Relaxed structures from a DFT study of a Si vacancy near the interface of pseudomorphic Si0.75Ge0.25 on Si(001)

They can include metastable forms and reference structures, such as a clean host or a free molecule. Learned potentials proposed many of the starting structures, and made any amorphous part.

A periodic cell (Ge30Si209, charge +1, net moment 1 μB), relaxed in r2SCAN:
239
Lattice="12.174 0 0 0 12.174 0 0 0 32.9198" pbc="T T T"
Si 7.914 0.605 0.691
Si 11.564 1.86 0.698
Si 3.038 3.038 0.715
Si 6.68 4.292 0.694
Ge 10.343 5.481 0.718
Si 1.829 6.689 0.712
Si 5.469 7.931 0.71
Ge 9.12 9.14 0.717
Ge 0.629 10.314 0.694
Si 4.269 11.571 0.718
Ge 0.012 0.031 2.09
Si 3.658 1.222 2.085
Ge 7.309 2.45 2.087
Si 10.968 3.642 2.111
Si 2.406 4.856 2.067
Si 6.104 6.115 2.061
Si 9.749 7.316 2.123
Si 1.229 8.486 2.111
Si 4.855 9.745 2.091
Si 8.471 10.985 2.091
Ge 4.247 5.505 3.445
Si 7.909 6.719 3.442
Si 1.861 0.618 3.471
Si 5.468 1.807 3.466
Si 9.161 3.039 3.481
Si 0.602 4.285 3.468
Si 11.579 7.902 3.479
Si 3.038 9.144 3.471
Si 6.668 10.362 3.464
Ge 10.306 11.577 3.498
Si 6.085 0.012 4.844
Si 3.608 7.329 4.847
Si 7.292 8.528 4.796
Si 10.97 9.719 4.831
Si 2.461 10.982 4.83
Si 9.719 1.252 4.896
Ge 1.207 2.442 4.873
Ge 4.867 3.636 4.882
Ge 8.53 4.889 4.857
Si 0.003 6.09 4.865
Si 7.887 0.651 6.226
Si 1.821 6.699 6.236
Ge 5.478 7.893 6.209
Ge 9.133 9.092 6.206
Ge 0.613 10.378 6.228
Si 4.256 11.626 6.204
Si 11.532 1.833 6.275
Si 3.026 3.06 6.287
Si 6.706 4.264 6.266
Si 10.379 5.477 6.256
Si 3.647 1.234 7.624
Si 7.301 2.45 7.624
Si 10.953 3.661 7.639
Si 2.423 4.888 7.628
Si 6.08 6.065 7.631
Si 9.72 7.265 7.623
Si 1.203 8.518 7.596
Ge 4.878 9.798 7.602
Ge 8.538 10.989 7.619
Si 12.162 0.035 7.652
Si 1.824 0.639 8.996
Si 5.471 1.867 8.978
Si 9.125 3.04 9
Si 0.604 4.279 9.003
Si 4.258 5.458 8.988
Si 7.906 6.662 8.982
Ge 11.548 7.932 9.012
Ge 3.009 9.166 9.01
Si 6.71 10.362 8.999
Si 10.367 11.582 9.042
Ge 6.114 0.04 10.373
Si 9.722 1.23 10.385
Si 1.233 2.463 10.359
Si 4.861 3.656 10.381
Si 8.494 4.855 10.359
Si 0.015 6.088 10.387
Ge 3.652 7.284 10.405
Ge 7.314 8.518 10.382
Si 10.948 9.771 10.432
Si 2.369 11.008 10.394
Si 3.03 3.068 11.745
Si 6.686 4.273 11.742
Si 7.932 0.628 11.796
Ge 11.582 1.808 11.762
Ge 10.323 5.512 11.753
Si 1.804 6.69 11.783
Si 5.49 7.888 11.786
Si 9.13 9.16 11.799
Si 0.607 10.353 11.791
Ge 4.241 11.585 11.771
Si 7.312 2.487 13.137
Si 2.437 4.875 13.136
Si 6.082 6.07 13.149
Si 1.232 8.522 13.136
Si 3.593 1.274 13.155
Ge 10.955 3.666 13.204
Si 9.681 7.33 13.164
Ge 4.873 9.717 13.194
Si 8.527 10.986 13.168
Si 0.012 12.153 13.182
Si 1.845 0.578 14.538
Ge 5.463 1.848 14.514
Si 0.668 4.255 14.538
Si 4.265 5.44 14.481
Si 7.87 6.695 14.54
Ge 11.544 7.938 14.52
Si 6.721 10.381 14.547
Si 10.359 11.565 14.531
Si 9.078 3.083 14.558
Si 3.023 9.077 14.555
Si 6.095 0.027 15.948
Ge 9.778 1.249 15.919
Ge 1.434 2.48 15.942
Si 8.306 4.829 15.931
Ge 12.127 6.045 15.934
Si 3.647 7.231 15.898
Si 7.288 8.534 15.912
Si 10.944 9.77 15.927
Si 2.453 10.931 15.906
Si 7.924 0.607 17.315
Si 11.668 1.86 17.305
Si 3.44 3.131 17.269
Si 6.376 4.136 17.268
Si 10.215 5.423 17.284
Si 1.835 6.671 17.3
Si 5.461 7.891 17.264
Si 9.122 9.122 17.276
Si 0.618 10.351 17.272
Si 4.27 11.55 17.284
Si 0.026 0.003 18.642
Si 3.715 1.229 18.641
Si 7.266 2.432 18.647
Si 10.953 3.65 18.645
Si 2.506 4.854 18.631
Si 6.042 6.053 18.625
Si 9.719 7.286 18.632
Si 1.223 8.517 18.634
Si 4.87 9.719 18.639
Si 8.524 10.941 18.651
Si 1.851 0.626 19.989
Si 9.123 3.035 19.997
Si 0.636 4.248 19.975
Si 4.261 5.495 20.047
Si 7.899 6.663 19.984
Si 11.565 7.896 19.984
Si 3.044 9.129 20.004
Si 6.696 10.327 20.007
Si 10.359 11.559 19.996
Si 5.501 1.788 20.055
Si 0.022 6.08 21.344
Si 9.733 1.205 21.358
Si 1.224 2.435 21.359
Si 4.876 3.643 21.377
Si 8.522 4.858 21.36
Si 3.648 7.32 21.39
Si 7.296 8.495 21.356
Si 10.962 9.726 21.352
Si 2.449 10.965 21.356
Si 6.101 12.139 21.396
Si 7.926 0.59 22.739
Si 11.564 1.822 22.715
Si 3.045 3.042 22.73
Si 6.703 4.251 22.734
Si 10.363 5.467 22.708
Si 1.823 6.696 22.734
Si 5.483 7.909 22.739
Si 9.133 9.113 22.711
Si 0.614 10.348 22.711
Si 4.263 11.554 22.739
Si 3.652 1.214 24.09
Si 7.311 2.423 24.091
Si 10.96 3.647 24.081
Si 2.435 4.868 24.091
Si 6.092 6.079 24.092
Si 9.748 7.293 24.076
Si 1.216 8.526 24.087
Si 4.873 9.733 24.099
Si 8.531 10.937 24.09
Si 0.001 12.17 24.078
Si 1.824 0.607 25.446
Si 5.481 1.821 25.448
Si 9.136 3.038 25.448
Si 0.609 4.258 25.448
Si 4.263 5.474 25.45
Si 7.923 6.689 25.445
Si 11.566 7.913 25.446
Si 10.354 11.557 25.448
Si 3.043 9.126 25.451
Si 6.702 10.342 25.453
Si 9.743 1.213 26.81
Si 1.217 2.433 26.81
Si 4.871 3.647 26.808
Si 8.524 4.863 26.81
Si 0 6.086 26.809
Si 3.653 7.3 26.809
Si 7.312 8.515 26.808
Si 10.96 9.736 26.813
Si 2.435 10.957 26.808
Si 6.088 12.17 26.811
Si 7.913 0.608 28.171
Si 11.568 1.827 28.174
Si 3.046 3.043 28.17
Si 6.695 4.257 28.171
Si 10.348 5.475 28.17
Si 1.828 6.696 28.17
Si 5.482 7.908 28.164
Si 9.133 9.132 28.174
Si 0.613 10.347 28.171
Si 4.26 11.565 28.172
Si 0.006 0.001 29.531
Si 3.653 1.22 29.535
Si 7.301 2.432 29.535
Si 10.957 3.653 29.539
Si 2.437 4.871 29.53
Si 6.081 6.083 29.53
Si 9.735 7.301 29.529
Si 1.223 8.523 29.532
Si 4.874 9.734 29.523
Si 8.522 10.96 29.535
Si 1.829 0.611 30.897
Si 5.475 1.829 30.903
Si 9.125 3.043 30.895
Si 0.616 4.266 30.894
Si 4.257 5.481 30.9
Si 7.903 6.699 30.887
Si 11.565 7.91 30.882
Si 3.055 9.127 30.891
Si 6.692 10.352 30.891
Si 10.352 11.576 30.89
Si 8.495 4.87 32.242
Si 0.019 6.099 32.249
Si 7.275 8.518 32.245
Si 10.953 9.738 32.225
Si 2.473 10.963 32.243
Si 6.086 0 32.261
Si 9.743 1.223 32.263
Si 1.22 2.44 32.258
Si 4.857 3.657 32.267
Si 3.65 7.306 32.269

A periodic cell (Ge30Si209, charge +2), relaxed in r2SCAN:
239
Lattice="12.174 0 0 0 12.174 0 0 0 32.9198" pbc="T T T"
Si 7.916 0.601 0.691
Si 11.565 1.856 0.698
Si 3.039 3.033 0.715
Si 6.681 4.288 0.694
Ge 10.344 5.475 0.719
Si 1.829 6.685 0.712
Si 5.469 7.927 0.71
Ge 9.122 9.136 0.717
Ge 0.63 10.31 0.694
Si 4.27 11.566 0.718
Ge 0.013 0.026 2.09
Si 3.658 1.216 2.085
Ge 7.309 2.444 2.087
Si 10.968 3.635 2.113
Si 2.406 4.852 2.066
Si 6.104 6.111 2.06
Si 9.75 7.311 2.123
Si 1.229 8.482 2.111
Si 4.856 9.74 2.091
Si 8.473 10.979 2.091
Ge 4.248 5.498 3.443
Si 7.911 6.712 3.442
Si 1.862 0.61 3.471
Si 5.469 1.799 3.466
Si 9.162 3.028 3.483
Si 0.604 4.279 3.467
Si 11.58 7.896 3.48
Si 3.038 9.137 3.47
Si 6.671 10.354 3.465
Ge 10.308 11.569 3.499
Si 6.086 0.003 4.845
Si 3.61 7.322 4.846
Si 7.295 8.52 4.798
Si 10.971 9.712 4.833
Si 2.461 10.974 4.832
Si 9.719 1.241 4.9
Ge 1.208 2.434 4.872
Ge 4.867 3.628 4.88
Ge 8.531 4.88 4.857
Si 0.004 6.083 4.865
Si 7.884 0.637 6.23
Si 1.824 6.69 6.236
Ge 5.479 7.884 6.208
Ge 9.137 9.082 6.21
Ge 0.614 10.37 6.232
Si 4.258 11.616 6.205
Si 11.535 1.825 6.274
Si 3.028 3.05 6.285
Si 6.707 4.254 6.264
Si 10.38 5.467 6.255
Si 3.651 1.225 7.623
Si 7.301 2.44 7.624
Si 10.954 3.651 7.639
Si 2.426 4.879 7.627
Si 6.08 6.056 7.628
Si 9.726 7.251 7.627
Si 1.207 8.507 7.599
Ge 4.881 9.787 7.605
Ge 8.535 10.973 7.627
Si 12.162 0.028 7.654
Si 1.829 0.628 8.994
Si 5.472 1.857 8.978
Si 9.125 3.03 8.998
Si 0.608 4.268 9.001
Si 4.261 5.445 8.986
Si 7.904 6.652 8.979
Ge 11.558 7.918 9.017
Ge 3.012 9.159 9.015
Si 6.704 10.349 9.012
Si 10.364 11.577 9.041
Ge 6.114 0.035 10.381
Si 9.714 1.223 10.388
Si 1.237 2.451 10.354
Si 4.863 3.647 10.382
Si 8.493 4.847 10.352
Si 0.028 6.069 10.396
Ge 3.658 7.266 10.409
Ge 7.314 8.496 10.395
Si 10.949 9.762 10.422
Si 2.374 11 10.399
Si 3.035 3.049 11.744
Si 6.689 4.26 11.741
Ge 10.318 5.511 11.741
Si 7.923 0.635 11.808
Ge 11.584 1.797 11.75
Si 1.82 6.677 11.799
Si 5.48 7.874 11.804
Si 9.133 9.164 11.79
Si 0.605 10.34 11.781
Ge 4.24 11.59 11.78
Si 9.696 7.339 13.146
Si 1.236 8.513 13.135
Si 3.6 1.272 13.173
Si 7.29 2.488 13.16
Ge 10.95 3.659 13.175
Si 2.451 4.835 13.16
Si 6.105 6.042 13.172
Ge 4.879 9.716 13.196
Si 8.524 10.985 13.162
Si 0.003 12.136 13.166
Si 1.831 0.551 14.518
Si 9.087 3.082 14.541
Si 0.642 4.25 14.525
Si 4.274 5.443 14.508
Si 7.896 6.725 14.532
Ge 11.549 7.941 14.516
Si 3.028 9.072 14.545
Si 6.718 10.401 14.548
Si 10.352 11.561 14.524
Ge 5.418 1.947 14.583
Si 6.074 0.05 15.935
Ge 9.745 1.24 15.906
Ge 1.31 2.427 15.906
Si 8.428 4.877 15.9
Ge 12.16 6.056 15.925
Si 3.666 7.233 15.92
Si 7.299 8.555 15.907
Si 10.945 9.772 15.923
Si 2.445 10.917 15.906
Si 7.902 0.606 17.304
Si 11.599 1.839 17.315
Si 3.19 3.066 17.27
Si 6.597 4.243 17.267
Si 10.277 5.454 17.294
Si 1.84 6.69 17.303
Si 5.479 7.918 17.265
Si 9.126 9.135 17.275
Si 0.611 10.352 17.272
Si 4.263 11.55 17.271
Si 0.016 0 18.644
Si 3.703 1.218 18.629
Si 7.274 2.44 18.628
Si 10.952 3.656 18.647
Si 2.489 4.867 18.63
Si 6.058 6.084 18.626
Si 9.729 7.304 18.635
Si 1.221 8.529 18.639
Si 4.871 9.733 18.641
Si 8.521 10.95 18.649
Si 1.836 0.629 19.992
Si 5.491 1.819 20.029
Si 9.123 3.049 20.002
Si 0.625 4.252 19.987
Si 4.269 5.489 20.03
Si 7.913 6.684 19.993
Si 11.568 7.909 19.993
Si 3.045 9.135 20.003
Si 6.695 10.342 20.006
Si 10.352 11.564 20.002
Si 9.733 1.213 21.357
Si 1.226 2.441 21.362
Si 4.875 3.653 21.376
Si 8.519 4.869 21.364
Si 0.016 6.089 21.35
Si 3.651 7.318 21.377
Si 7.295 8.513 21.36
Si 10.96 9.736 21.358
Si 2.451 10.969 21.357
Si 6.097 12.163 21.378
Si 7.92 0.603 22.733
Si 11.563 1.831 22.718
Si 3.046 3.049 22.732
Si 6.7 4.259 22.735
Si 10.36 5.475 22.715
Si 1.828 6.7 22.73
Si 5.481 7.914 22.734
Si 9.133 9.122 22.717
Si 0.614 10.357 22.714
Si 4.266 11.569 22.732
Si 0 0.003 24.08
Si 3.653 1.221 24.09
Si 7.31 2.431 24.091
Si 10.959 3.653 24.085
Si 2.435 4.875 24.091
Si 6.09 6.087 24.092
Si 9.746 7.301 24.08
Si 1.22 8.531 24.084
Si 4.873 9.742 24.091
Si 8.526 10.948 24.087
Si 1.825 0.613 25.447
Si 5.481 1.826 25.45
Si 9.134 3.043 25.45
Si 0.61 4.264 25.45
Si 7.922 6.693 25.447
Si 11.569 7.917 25.445
Si 3.046 9.134 25.448
Si 10.351 11.563 25.447
Si 4.264 5.48 25.451
Si 6.699 10.347 25.451
Si 6.087 0 26.811
Si 9.741 1.217 26.811
Si 1.217 2.439 26.811
Si 4.871 3.652 26.809
Si 8.523 4.867 26.811
Si 0.001 6.091 26.81
Si 3.653 7.307 26.808
Si 7.311 8.52 26.808
Si 10.959 9.741 26.811
Si 2.435 10.961 26.808
Si 7.912 0.61 28.171
Si 11.568 1.829 28.174
Si 3.047 3.046 28.171
Si 6.695 4.259 28.172
Si 10.348 5.477 28.171
Si 1.83 6.7 28.169
Si 5.483 7.911 28.165
Si 9.133 9.134 28.173
Si 0.613 10.35 28.17
Si 4.26 11.568 28.172
Si 0.005 0.003 29.531
Si 3.653 1.222 29.535
Si 7.3 2.433 29.535
Si 10.957 3.655 29.539
Si 2.437 4.874 29.53
Si 6.08 6.085 29.53
Si 9.735 7.303 29.529
Si 1.222 8.525 29.532
Si 4.873 9.736 29.524
Si 8.522 10.961 29.535
Si 1.829 0.61 30.897
Si 5.476 1.828 30.904
Si 9.126 3.041 30.895
Si 0.617 4.265 30.893
Si 4.258 5.481 30.9
Si 7.904 6.698 30.887
Si 11.565 7.909 30.882
Si 3.055 9.126 30.891
Si 6.692 10.351 30.891
Si 10.353 11.575 30.89
Si 8.495 4.868 32.243
Si 0.018 6.097 32.249
Si 7.275 8.517 32.245
Si 10.953 9.737 32.225
Si 2.473 10.961 32.243
Si 9.743 1.221 32.263
Si 1.22 2.439 32.258
Si 4.857 3.655 32.267
Si 3.649 7.305 32.269
Si 6.086 12.173 32.262

A periodic cell (Ge30Si209), relaxed in r2SCAN:
239
Lattice="12.174 0 0 0 12.174 0 0 0 32.9198" pbc="T T T"
Si 7.914 0.601 0.691
Si 11.564 1.855 0.696
Si 3.038 3.032 0.715
Si 6.679 4.288 0.694
Ge 10.342 5.475 0.718
Si 1.829 6.684 0.712
Si 5.468 7.926 0.71
Ge 9.12 9.136 0.716
Ge 0.629 10.31 0.693
Si 4.27 11.566 0.718
Ge 0.014 0.026 2.089
Si 3.661 1.215 2.085
Ge 7.309 2.445 2.087
Si 10.968 3.634 2.109
Si 2.407 4.85 2.066
Si 6.103 6.11 2.06
Si 9.748 7.31 2.12
Si 1.23 8.481 2.11
Si 4.856 9.739 2.091
Si 8.472 10.979 2.09
Ge 4.247 5.497 3.445
Si 7.908 6.713 3.439
Si 1.865 0.609 3.469
Si 5.47 1.799 3.467
Si 9.162 3.031 3.481
Si 0.602 4.276 3.465
Si 11.579 7.895 3.475
Si 3.038 9.136 3.47
Si 6.671 10.355 3.465
Ge 10.307 11.57 3.495
Si 6.089 0.003 4.845
Si 3.61 7.321 4.846
Si 7.296 8.52 4.796
Si 10.973 9.711 4.825
Si 2.462 10.973 4.83
Si 9.72 1.243 4.894
Ge 1.21 2.432 4.869
Ge 4.868 3.627 4.882
Ge 8.53 4.882 4.854
Si 0.004 6.081 4.858
Si 7.89 0.638 6.229
Si 10.379 5.472 6.249
Si 1.819 6.689 6.231
Ge 5.479 7.886 6.208
Ge 9.139 9.087 6.203
Ge 0.612 10.365 6.225
Si 4.26 11.615 6.205
Si 11.536 1.821 6.269
Si 3.027 3.049 6.285
Si 6.708 4.254 6.265
Si 12.159 0.019 7.648
Si 3.648 1.223 7.622
Si 7.304 2.438 7.621
Si 10.956 3.651 7.623
Si 2.425 4.88 7.622
Si 6.086 6.057 7.626
Si 9.733 7.261 7.619
Si 1.206 8.506 7.595
Ge 4.881 9.787 7.603
Ge 8.542 10.974 7.623
Si 1.819 0.621 8.986
Si 5.473 1.852 8.976
Si 9.137 3.026 8.987
Si 0.599 4.273 8.991
Si 4.261 5.449 8.98
Si 7.917 6.66 8.969
Ge 11.557 7.923 9.022
Ge 3.005 9.159 9.007
Si 6.712 10.347 9.003
Si 10.369 11.571 9.049
Si 1.212 2.446 10.332
Si 8.522 4.852 10.327
Ge 6.114 0.02 10.369
Si 9.716 1.219 10.387
Si 4.863 3.648 10.368
Si 0.03 6.074 10.396
Ge 3.659 7.276 10.397
Ge 7.319 8.5 10.387
Si 10.955 9.762 10.446
Si 2.376 10.997 10.393
Si 3.005 3.04 11.7
Si 6.72 4.274 11.694
Si 7.92 0.639 11.797
Ge 11.576 1.8 11.765
Ge 10.329 5.506 11.755
Si 1.825 6.669 11.79
Si 5.489 7.873 11.789
Si 9.129 9.157 11.808
Si 0.619 10.344 11.804
Ge 4.233 11.587 11.773
Si 3.636 1.29 13.133
Si 7.267 2.491 13.116
Si 2.462 4.831 13.119
Si 6.086 6.034 13.123
Si 1.249 8.501 13.143
Ge 10.947 3.656 13.215
Si 9.677 7.32 13.17
Ge 4.879 9.708 13.186
Si 8.525 10.994 13.164
Si 0.034 12.155 13.192
Si 5.329 2.263 14.448
Si 1.893 0.566 14.532
Si 0.685 4.227 14.534
Si 4.388 5.088 14.461
Si 7.846 6.707 14.54
Ge 11.549 7.924 14.523
Si 6.691 10.466 14.543
Si 10.361 11.577 14.53
Si 9.037 3.097 14.551
Si 3.067 8.973 14.565
Ge 6.018 0.265 15.859
Ge 9.784 1.274 15.917
Si 8.254 4.831 15.948
Ge 12.131 6.02 15.934
Si 3.712 7.038 15.864
Si 7.262 8.578 15.895
Si 10.942 9.769 15.921
Si 2.473 10.879 15.893
Ge 1.494 2.473 15.961
Si 7.909 0.665 17.304
Si 11.689 1.875 17.299
Si 6.305 4.144 17.336
Si 10.193 5.42 17.279
Si 1.856 6.64 17.289
Si 5.453 7.873 17.25
Si 9.106 9.136 17.262
Si 0.621 10.348 17.261
Si 4.254 11.592 17.271
Si 3.488 3.172 17.352
Si 0.025 0.006 18.633
Si 10.95 3.655 18.648
Si 9.713 7.297 18.622
Si 1.237 8.508 18.611
Si 4.866 9.733 18.602
Si 8.501 10.967 18.623
Si 3.693 1.232 18.674
Si 7.268 2.455 18.681
Si 2.489 4.854 18.68
Si 6.05 6.075 18.664
Si 1.833 0.632 20.007
Si 9.126 3.048 20.014
Si 0.616 4.259 20
Si 7.906 6.681 20.001
Si 11.569 7.901 19.966
Si 3.045 9.144 19.988
Si 6.687 10.331 19.989
Si 10.345 11.571 19.976
Si 5.496 1.786 20.071
Si 4.255 5.519 20.073
Si 10.958 9.735 21.333
Si 9.733 1.208 21.36
Si 1.208 2.441 21.374
Si 4.872 3.652 21.384
Si 8.528 4.871 21.374
Si 0.009 6.094 21.354
Si 3.644 7.345 21.398
Si 7.298 8.513 21.359
Si 2.441 10.967 21.357
Si 6.097 12.134 21.399
Si 7.924 0.59 22.739
Si 11.555 1.824 22.727
Si 3.038 3.049 22.734
Si 6.701 4.258 22.737
Si 10.359 5.482 22.724
Si 1.816 6.712 22.736
Si 5.482 7.925 22.742
Si 9.135 9.126 22.709
Si 0.605 10.351 22.708
Si 4.256 11.556 22.741
Si 3.649 1.218 24.09
Si 7.309 2.426 24.09
Si 10.955 3.653 24.088
Si 2.43 4.878 24.09
Si 6.088 6.088 24.092
Si 9.742 7.307 24.083
Si 1.207 8.535 24.091
Si 4.87 9.741 24.106
Si 8.534 10.943 24.094
Si 12.172 12.171 24.083
Si 1.822 0.609 25.447
Si 5.478 1.824 25.448
Si 4.259 5.48 25.449
Si 7.918 6.696 25.448
Si 9.131 3.042 25.451
Si 0.607 4.263 25.45
Si 11.56 7.919 25.453
Si 3.038 9.132 25.453
Si 6.701 10.348 25.455
Si 10.354 11.561 25.455
Si 6.088 0.001 26.812
Si 9.742 1.217 26.813
Si 1.216 2.437 26.81
Si 4.869 3.651 26.806
Si 8.52 4.867 26.81
Si 12.17 6.089 26.811
Si 3.648 7.304 26.809
Si 7.308 8.52 26.812
Si 10.957 9.74 26.82
Si 2.434 10.96 26.811
Si 7.912 0.611 28.173
Si 11.567 1.829 28.175
Si 3.045 3.044 28.169
Si 6.692 4.259 28.171
Si 10.344 5.475 28.172
Si 1.825 6.697 28.171
Si 5.478 7.91 28.165
Si 9.129 9.133 28.177
Si 0.612 10.349 28.175
Si 4.26 11.567 28.172
Si 0.005 0.003 29.533
Si 3.653 1.221 29.535
Si 7.299 2.434 29.535
Si 10.956 3.654 29.54
Si 2.436 4.872 29.53
Si 6.078 6.084 29.53
Si 9.733 7.301 29.53
Si 1.221 8.524 29.534
Si 4.872 9.736 29.525
Si 8.52 10.961 29.536
Si 1.829 0.61 30.897
Si 5.475 1.828 30.904
Si 9.124 3.041 30.896
Si 0.616 4.264 30.894
Si 4.255 5.48 30.9
Si 7.901 6.696 30.887
Si 11.563 7.908 30.882
Si 3.054 9.125 30.892
Si 6.69 10.35 30.891
Si 10.351 11.574 30.89
Si 8.494 4.867 32.242
Si 0.018 6.097 32.25
Si 7.274 8.516 32.245
Si 10.953 9.736 32.225
Si 2.473 10.961 32.243
Si 9.742 1.22 32.263
Si 1.22 2.438 32.258
Si 4.857 3.654 32.267
Si 3.649 7.304 32.269
Si 6.086 12.172 32.261

A periodic cell (Ge30Si209, charge -1, net moment 1 μB), relaxed in r2SCAN:
239
Lattice="12.174 0 0 0 12.174 0 0 0 32.9198" pbc="T T T"
Si 7.912 0.598 0.693
Si 11.561 1.852 0.699
Si 3.035 3.032 0.717
Si 6.678 4.287 0.694
Ge 10.342 5.475 0.721
Si 1.828 6.685 0.715
Si 5.467 7.927 0.711
Ge 9.12 9.135 0.719
Ge 0.628 10.309 0.696
Si 4.267 11.565 0.72
Ge 0.004 0.023 2.098
Si 3.65 1.214 2.09
Ge 7.301 2.441 2.091
Si 10.96 3.63 2.116
Si 2.398 4.849 2.071
Si 6.098 6.108 2.063
Si 9.743 7.308 2.128
Si 1.222 8.479 2.118
Si 4.848 9.738 2.097
Si 8.465 10.977 2.097
Si 7.901 6.71 3.449
Si 1.852 0.609 3.482
Si 5.458 1.797 3.473
Si 9.15 3.025 3.49
Si 0.591 4.273 3.474
Ge 4.239 5.497 3.45
Si 11.57 7.894 3.49
Si 3.028 9.137 3.481
Si 6.66 10.352 3.473
Ge 10.296 11.565 3.511
Si 7.28 8.515 4.806
Si 10.957 9.706 4.849
Si 2.446 10.973 4.846
Si 6.071 0.001 4.855
Si 9.701 1.238 4.912
Ge 1.19 2.432 4.888
Ge 4.852 3.624 4.891
Ge 8.515 4.874 4.866
Si 12.161 6.074 4.874
Si 3.597 7.318 4.857
Si 7.866 0.633 6.247
Si 1.805 6.683 6.243
Ge 5.464 7.883 6.225
Ge 9.116 9.076 6.224
Si 4.243 11.614 6.222
Si 11.511 1.824 6.293
Si 3.011 3.049 6.301
Si 6.689 4.251 6.278
Si 10.36 5.46 6.27
Ge 0.596 10.369 6.251
Si 3.63 1.224 7.642
Si 7.277 2.438 7.64
Si 2.405 4.875 7.645
Si 6.058 6.048 7.646
Si 9.693 7.24 7.641
Si 1.187 8.496 7.607
Ge 4.86 9.783 7.623
Ge 8.509 10.964 7.644
Si 12.137 0.029 7.677
Si 10.928 3.647 7.665
Si 1.803 0.632 9.015
Si 5.451 1.855 9.003
Si 9.09 3.03 9.029
Si 0.586 4.264 9.023
Si 4.239 5.441 9.012
Si 7.875 6.638 9.008
Ge 11.525 7.91 9.018
Ge 2.985 9.145 9.025
Si 6.683 10.339 9.039
Si 10.33 11.582 9.065
Ge 6.093 0.026 10.396
Si 9.67 1.221 10.423
Si 1.219 2.454 10.39
Si 4.833 3.641 10.412
Si 8.447 4.834 10.401
Si 12.165 6.073 10.405
Ge 3.631 7.264 10.431
Ge 7.273 8.477 10.425
Si 10.917 9.752 10.427
Si 2.354 10.989 10.398
Ge 11.548 1.8 11.773
Si 3.013 3.053 11.792
Si 6.641 4.245 11.81
Ge 10.293 5.497 11.765
Si 1.778 6.671 11.807
Si 9.105 9.151 11.806
Si 0.573 10.336 11.776
Ge 4.203 11.592 11.781
Si 7.873 0.654 11.861
Si 5.452 7.836 11.855
Si 1.208 8.523 13.134
Si 3.583 1.238 13.183
Ge 10.923 3.653 13.223
Si 2.395 4.868 13.173
Si 9.663 7.323 13.169
Ge 4.857 9.72 13.188
Si 8.496 10.972 13.172
Si 12.153 12.125 13.166
Si 7.191 2.466 13.251
Si 6.016 6.01 13.251
Si 1.774 0.598 14.516
Ge 11.534 7.923 14.527
Si 2.994 9.134 14.545
Si 10.331 11.556 14.523
Si 9.039 3.069 14.568
Si 0.645 4.188 14.567
Si 4.156 5.42 14.648
Si 7.861 6.686 14.557
Si 6.7 10.376 14.564
Ge 5.281 1.953 14.729
Si 6.072 0.018 15.926
Ge 9.777 1.242 15.922
Si 8.395 4.856 15.947
Ge 0.005 6.036 15.931
Si 3.624 7.335 15.894
Si 7.293 8.534 15.911
Si 10.943 9.77 15.922
Si 2.423 10.97 15.883
Ge 1.568 2.469 15.989
Si 4.293 3.704 16.349
Si 11.712 1.864 17.241
Si 7.902 0.617 17.294
Si 6.501 4.246 17.297
Si 10.282 5.442 17.286
Si 1.873 6.686 17.304
Si 5.469 7.915 17.267
Si 9.127 9.133 17.275
Si 0.618 10.357 17.265
Si 4.253 11.561 17.265
Si 2.744 4.782 18.398
Si 0.027 0.019 18.62
Si 3.686 1.223 18.605
Si 7.308 2.464 18.631
Si 11.025 3.644 18.613
Si 9.764 7.307 18.63
Si 1.241 8.528 18.628
Si 4.874 9.742 18.631
Si 8.527 10.963 18.639
Si 6.125 6.118 18.661
Si 0.802 4.234 19.82
Si 1.866 0.618 19.967
Si 5.491 1.834 19.986
Si 9.175 3.046 19.969
Si 4.298 5.514 19.997
Si 7.953 6.718 20.002
Si 11.602 7.906 19.981
Si 3.06 9.138 19.996
Si 6.703 10.354 19.995
Si 10.373 11.569 19.979
Si 9.761 1.22 21.342
Si 1.262 2.452 21.306
Si 4.899 3.67 21.344
Si 8.564 4.87 21.338
Si 0.104 6.042 21.259
Si 10.983 9.738 21.341
Si 2.461 10.968 21.346
Si 6.103 0.009 21.355
Si 3.675 7.319 21.363
Si 7.326 8.535 21.361
Si 7.938 0.61 22.71
Si 11.602 1.842 22.681
Si 3.071 3.052 22.699
Si 6.732 4.261 22.703
Si 10.426 5.465 22.654
Si 1.85 6.697 22.703
Si 5.503 7.921 22.719
Si 9.16 9.138 22.711
Si 0.631 10.354 22.704
Si 4.281 11.572 22.715
Si 9.788 7.291 24.038
Si 0.024 0.014 24.058
Si 3.671 1.228 24.07
Si 7.33 2.436 24.071
Si 10.988 3.655 24.057
Si 2.458 4.872 24.067
Si 6.116 6.086 24.068
Si 1.234 8.523 24.065
Si 4.891 9.746 24.078
Si 8.548 10.961 24.077
Si 1.844 0.616 25.431
Si 5.499 1.829 25.431
Si 9.158 3.047 25.426
Si 0.631 4.265 25.431
Si 4.284 5.479 25.429
Si 7.954 6.691 25.414
Si 11.585 7.915 25.43
Si 3.06 9.133 25.43
Si 6.718 10.352 25.437
Si 10.374 11.578 25.432
Si 6.101 0.003 26.798
Si 9.758 1.224 26.799
Si 1.232 2.44 26.799
Si 4.886 3.653 26.796
Si 8.54 4.868 26.793
Si 0.015 6.089 26.796
Si 3.669 7.305 26.791
Si 7.333 8.516 26.784
Si 10.973 9.744 26.792
Si 2.448 10.96 26.793
Si 5.499 7.909 28.146
Si 7.925 0.614 28.16
Si 11.581 1.833 28.166
Si 3.059 3.047 28.16
Si 6.709 4.261 28.158
Si 10.36 5.477 28.16
Si 1.842 6.699 28.157
Si 9.146 9.136 28.158
Si 0.624 10.35 28.158
Si 4.271 11.568 28.16
Si 0.013 0.001 29.523
Si 3.66 1.22 29.527
Si 7.308 2.434 29.527
Si 10.965 3.655 29.534
Si 2.445 4.873 29.523
Si 6.089 6.084 29.52
Si 9.743 7.303 29.519
Si 1.23 8.524 29.522
Si 4.884 9.733 29.511
Si 8.529 10.961 29.524
Si 1.834 0.61 30.892
Si 5.48 1.828 30.898
Si 9.131 3.042 30.892
Si 0.622 4.266 30.891
Si 4.263 5.481 30.895
Si 7.91 6.699 30.881
Si 11.57 7.909 30.876
Si 3.062 9.125 30.884
Si 6.697 10.351 30.884
Si 10.357 11.574 30.884
Si 8.496 4.867 32.24
Si 0.019 6.097 32.249
Si 7.276 8.516 32.243
Si 10.954 9.735 32.223
Si 2.474 10.958 32.241
Si 9.742 1.217 32.261
Si 1.22 2.436 32.257
Si 4.857 3.653 32.265
Si 3.65 7.303 32.267
Si 6.086 12.17 32.259
